Relaxed crystal structures

AgTmS2 (I41md), relaxed in r2SCAN+rVV10:
{"group": "I4_1md", "cell": {"a": 5.342, "c": 11.746}, "sites": [["Ag", "4a", 0, 0, 0], ["Tm", "4a", 0, 0, 0.4649], ["S", "4a", 0, 0, 0.2341], ["S", "4a", 0, 0, 0.692]]}

TmAgSn (P63mc), relaxed in r2SCAN:
{"group": "P6_3mc", "cell": {"a": 4.665, "c": 7.328}, "sites": [["Tm", "2a", 0, 0, 0], ["Ag", "2b", "1/3", "2/3", 0.3207], ["Sn", "2b", "1/3", "2/3", 0.721]]}

AgTmGe2S4 (Cm), relaxed in r2SCAN+rVV10:
{"group": "Cm", "cell": {"a": 7.8, "b": 7.55, "c": 6.766, "beta": 123.91}, "sites": [["Ag", "2a", 0.041, 0, 0.027], ["Tm", "2a", 0.4678, 0, -0.0327], ["Ge", "4b", 0.5109, 0.2467, 0.5035], ["S", "4b", 0.2176, 0.2606, -0.0629], ["S", "2a", 0.2231, 0, 0.4938], ["S", "2a", 0.6872, 0, 0.4498]]}

AgTmGe2Se4 (Cm), relaxed in r2SCAN+rVV10:
{"group": "Cm", "cell": {"a": 8.124, "b": 7.895, "c": 6.995, "beta": 124.09}, "sites": [["Ag", "2a", 0.035, 0, 0.02], ["Tm", "2a", 0.4507, 0, -0.0243], ["Ge", "4b", 0.507, 0.2459, 0.5135], ["Se", "4b", 0.2151, 0.2656, -0.0409], ["Se", "2a", 0.2102, 0, 0.495], ["Se", "2a", 0.6912, 0, 0.4643]]}

AgTmGe2S4 (Pm), relaxed in r2SCAN+rVV10:
{"group": "Pm", "cell": {"a": 7.708, "b": 3.842, "c": 6.724, "beta": 123.98}, "sites": [["Ag", "1a", 0.085, 0, 0.07], ["Tm", "1a", 0.556, 0, 0.0153], ["Ge", "1b", 0.5886, 0.5, 0.5406], ["Ge", "1b", 0.096, 0.5, 0.5587], ["S", "1b", 0.2993, 0.5, -0.0065], ["S", "1b", 0.7847, 0.5, -0.0189], ["S", "1a", 0.2974, 0, 0.5371], ["S", "1a", 0.7808, 0, 0.5042]]}

AgTmS2 (Pmc21), relaxed in r2SCAN+rVV10:
{"group": "Pmc2_1", "cell": {"a": 4.31, "b": 7.19, "c": 6.552}, "sites": [["Tm", "2a", 0, 0.3134, 0], ["Ag", "2b", 0.5, 0.7961, 0.0238], ["S", "2a", 0, 0.346, 0.3894], ["S", "2b", 0.5, 0.8563, 0.4042]]}

AgTmS2 (Pmma), relaxed in r2SCAN+rVV10:
{"group": "Pmma", "cell": {"a": 5.354, "b": 4.387, "c": 8.126}, "sites": [["Ag", "2e", 0.25, 0, 0.1833], ["Tm", "2f", 0.25, 0.5, 0.6845], ["S", "2e", 0.25, 0, 0.8512], ["S", "2f", 0.25, 0.5, 0.3612]]}

TmAg2AsS4 (P1), relaxed in r2SCAN+rVV10:
{"group": "P1", "cell": {"a": 5.385, "b": 5.319, "c": 6.786, "alpha": 110.83, "beta": 113.44, "gamma": 89.29}, "sites": [["Tm", "1a", 0.007, 0.007, 0.004], ["Ag", "1a", 0.579, 0.5727, 0.059], ["Ag", "1a", 0.8645, 0.3363, 0.5801], ["As", "1a", 0.3232, 0.826, 0.5338], ["S", "1a", 0.4873, 0.0131, 0.9485], ["S", "1a", 1.0502, 0.5256, 0.0355], ["S", "1a", 0.2713, 0.218, 0.4723], ["S", "1a", 0.7434, 0.7926, 0.5298]]}

TmAg2AsS4 (Cm), relaxed in r2SCAN+rVV10:
{"group": "Cm", "cell": {"a": 7.593, "b": 7.77, "c": 5.46, "beta": 90.73}, "sites": [["Tm", "2a", 0, 0, 0], ["As", "2a", 0.519, 0, 0.8874], ["Ag", "4b", 0.2784, 0.2441, 0.4188], ["S", "4b", 0.2246, 0.2759, -0.0501], ["S", "2a", 0.0142, 0, 0.4795], ["S", "2a", 0.5121, 0, 0.4888]]}

TmAg2AsS4 (P2), relaxed in r2SCAN+rVV10:
{"group": "P2", "cell": {"a": 6.452, "b": 3.99, "c": 6.605, "beta": 102.68}, "sites": [["Ag", "1a", 0, 0, 0], ["Ag", "1b", 0, 0.4572, 0.5], ["Tm", "1c", 0.5, 0.6538, 0], ["As", "1d", 0.5, 0.0646, 0.5], ["S", "2e", 0.2695, 0.6889, 0.2947], ["S", "2e", 0.2756, 0.1514, 0.7807]]}

TmAg2SbS4 (P2), relaxed in r2SCAN:
{"group": "P2", "cell": {"a": 6.536, "b": 4.046, "c": 6.824, "beta": 102.1}, "sites": [["Ag", "1a", 0, 0.98, 0], ["Ag", "1b", 0, 0.4448, 0.5], ["Tm", "1c", 0.5, 0.6665, 0], ["Sb", "1d", 0.5, 0.1028, 0.5], ["S", "2e", 0.2623, 0.6761, 0.2829], ["S", "2e", 0.2731, 0.1681, 0.7934]]}

TmAg2AsSe4 (P2), relaxed in r2SCAN:
{"group": "P2", "cell": {"a": 6.796, "b": 4.17, "c": 6.914, "beta": 102.58}, "sites": [["Ag", "1a", 0, 0.975, 0], ["Ag", "1b", 0, 0.4512, 0.5], ["Tm", "1c", 0.5, 0.658, 0], ["As", "1d", 0.5, 0.0688, 0.5], ["Se", "2e", 0.2673, 0.6824, 0.2936], ["Se", "2e", 0.2744, 0.1546, 0.7807]]}

TmAg2AsS4 (P2), relaxed in r2SCAN:
{"group": "P2", "cell": {"a": 6.493, "b": 4.031, "c": 6.616, "beta": 102.65}, "sites": [["Ag", "1a", 0, 0, 0], ["Ag", "1b", 0, 0.4497, 0.5], ["Tm", "1c", 0.5, 0.6572, 0], ["As", "1d", 0.5, 0.0645, 0.5], ["S", "2e", 0.2705, 0.695, 0.2953], ["S", "2e", 0.2772, 0.1545, 0.7824]]}

TmAg2AsS4 (C2), relaxed in r2SCAN+rVV10:
{"group": "C2", "cell": {"a": 15.737, "b": 3.989, "c": 6.622, "beta": 127.15}, "sites": [["Tm", "2a", 0, 0.654, 0], ["As", "2b", 0, 0.0671, 0.5], ["Ag", "4c", 0.7523, 0.9835, 0.7519], ["S", "4c", 0.8851, 0.6896, 0.1809], ["S", "4c", 0.8872, 0.1504, 0.6651]]}

AgTmGe2S4 (Cm), relaxed in r2SCAN+rVV10:
{"group": "Cm", "cell": {"a": 11.129, "b": 7.526, "c": 3.946, "beta": 90.64}, "sites": [["Ag", "2a", 0, 0, 0], ["Tm", "2a", 0.4725, 0, 0.0465], ["Ge", "4b", 0.2393, 0.2513, 0.5006], ["S", "2a", 0.2329, 0, 0.0829], ["S", "2a", 0.718, 0, 0.0857], ["S", "4b", 0.4587, 0.2462, 0.5367]]}

TmAg2SbS4 (C2), relaxed in r2SCAN+rVV10:
{"group": "C2", "cell": {"a": 15.878, "b": 4.017, "c": 6.813, "beta": 127.02}, "sites": [["Tm", "2a", 0, 0.666, 0], ["Sb", "2b", 0, 0.1076, 0.5], ["Ag", "4c", 0.7485, 0.9791, 0.7459], ["S", "4c", 0.8808, 0.6774, 0.1625], ["S", "4c", 0.8851, 0.1668, 0.6771]]}
